Relaxed point defects in ZrMg3 (I-43m)

Each is one defect in a periodic cell, named by the atoms that it adds and removes. Nearby atoms may have rearranged, and its site needn't be the most stable one. Unless it was free, the lattice is the bulk crystal's, which may come from another functional.

One interstitial H atom (HMg12Zr4), relaxed in r2SCAN with the lattice free:
17
Lattice="4.5019 4.5017 -4.5019 4.5017 4.5019 4.5019 4.5019 -4.5019 4.5017" pbc="T T T"
Mg 3.301 1.15 -1.087
Mg 5.59 3.389 -1.103
Mg 7.83 5.679 -1.087
Zr 7.89 1.09 -1.05
H 7.992 0.987 1.006
Zr 7.89 -1.069 1.109
Zr 10.049 1.09 1.109
Mg 3.301 -1.106 1.169
Mg 5.554 1.134 1.154
Mg 7.845 3.425 1.154
Mg 10.085 5.679 1.169
Mg 5.59 -1.122 3.409
Mg 7.845 1.134 3.444
Zr 5.55 3.43 3.449
Mg 10.102 3.389 3.409
Mg 7.83 -1.106 5.698
Mg 10.085 1.15 5.698
